Relaxed structures: P42/mnm RuO2(100) on Pm-3m Sc3InN(110)

2 cells of RuO2(100) on 1 of Sc3InN(110), with [010] along [001]; the film is strained by +1.2% and −0.4% in the plane and −0.6% along its normal. The learned potential PET-MAD placed the film on the substrate, for up to three pairs of terminations. DFT then relaxed up to 6 Å on each side of the interface, with the rest of the substrate held and the rest of the film rigid, and the same atoms of each slab alone.

The interface (4 In, 4 N, 24 O, 12 Ru and 12 Sc atoms), relaxed in r2SCAN+rVV10:
56
Lattice="4.453 0 0 0 6.2975 0 0 0 40.32" pbc="T T F"
Sc 2.221 1.7 7.278
Sc 4.45 6.151 8.441
N 2.221 0.075 8.559
In 4.449 3.009 8.632
Sc 2.226 4.596 9.94
Sc 2.227 1.475 10.222
N 2.223 3.134 11.686
Sc 4.45 3.146 11.688
In 4.452 6.247 11.671
Sc 2.227 1.574 13.242
Sc 2.227 4.723 13.242
In 4.447 3.13 14.796
Sc 0.001 6.294 14.835
N 2.232 6.275 14.789
Sc 2.205 4.624 16.397
Sc 2.218 1.526 16.452
In 4.44 6.128 17.731
N 2.21 3.116 17.839
Sc 4.428 2.89 18.287
O 0.467 1.265 19.44
Sc 2.152 4.441 19.722
O 4.149 4.283 19.82
Ru 0.506 2.617 20.947
Ru 0.493 6.132 20.901
O 1.444 4.377 21.64
O 1.594 1.207 21.665
O 3.669 2.851 22.336
O 3.687 5.883 22.328
Ru 2.852 1.211 23.165
Ru 2.83 4.367 23.181
O 1.951 2.783 24.016
O 1.955 5.949 24.019
O 4.191 1.217 24.529
O 4.174 4.366 24.538
Ru 0.576 2.789 25.392
Ru 0.577 5.944 25.393
O 1.423 1.216 26.272
O 1.423 4.365 26.272
O 3.647 2.794 26.718
O 3.647 5.942 26.718
Ru 2.817 1.208 27.607
Ru 2.817 4.357 27.607
O 1.974 2.784 28.474
O 1.974 5.932 28.474
O 4.202 1.212 28.963
O 4.202 4.36 28.963
Ru 0.6 2.786 29.836
Ru 0.6 5.935 29.836
O 1.451 1.211 30.705
O 1.451 4.36 30.705
O 3.707 2.784 31.219
O 3.707 5.933 31.219
Ru 2.745 1.206 32.069
Ru 2.745 4.355 32.069
O 2.18 2.781 32.982
O 2.18 5.929 32.982

The slab of Pm-3m Sc3InN(110) alone (4 In, 4 N and 12 Sc atoms), relaxed in r2SCAN+rVV10:
20
Lattice="4.453 0 0 0 6.2975 0 0 0 25.6" pbc="T T F"
Sc 2.221 1.7 6.834
Sc 4.45 6.151 7.997
N 2.221 0.075 8.115
In 4.449 3.009 8.188
Sc 2.226 4.596 9.496
Sc 2.227 1.475 9.778
N 2.223 3.134 11.242
Sc 4.45 3.146 11.244
In 4.452 6.247 11.227
Sc 2.227 1.574 12.799
Sc 2.227 4.723 12.799
In 4.452 3.105 14.382
Sc 0 6.291 14.363
N 2.226 6.285 14.367
Sc 2.226 4.65 15.855
Sc 2.226 1.461 16.093
N 2.225 3.23 17.506
In 4.452 6.193 17.474
Sc 4.452 3.034 17.565
Sc 2.225 4.781 18.852

The strained slab of P42/mnm RuO2(100) alone (24 O and 12 Ru atoms), relaxed in r2SCAN+rVV10:
36
Lattice="4.453 0 0 0 6.2975 0 0 0 26.88" pbc="T T F"
O 4.44 1.123 6.944
O 4.44 4.271 6.944
Ru 0.519 2.697 7.879
Ru 0.519 5.846 7.879
O 1.482 1.122 8.733
O 1.482 4.271 8.733
O 3.673 2.696 9.244
O 3.673 5.845 9.244
Ru 2.827 1.122 10.108
Ru 2.827 4.271 10.108
O 1.962 2.696 10.975
O 1.962 5.845 10.975
O 4.187 1.122 11.468
O 4.187 4.271 11.468
Ru 0.579 2.697 12.339
Ru 0.579 5.846 12.339
O 1.424 1.122 13.214
O 1.424 4.271 13.214
O 3.648 2.7 13.66
O 3.648 5.848 13.66
Ru 2.819 1.114 14.549
Ru 2.819 4.263 14.549
O 1.976 2.689 15.417
O 1.976 5.838 15.417
O 4.204 1.117 15.905
O 4.204 4.266 15.905
Ru 0.602 2.692 16.779
Ru 0.602 5.84 16.779
O 1.452 1.117 17.648
O 1.452 4.265 17.648
O 3.709 2.69 18.162
O 3.709 5.838 18.162
Ru 2.746 1.112 19.012
Ru 2.746 4.261 19.012
O 2.181 2.686 19.924
O 2.181 5.835 19.924
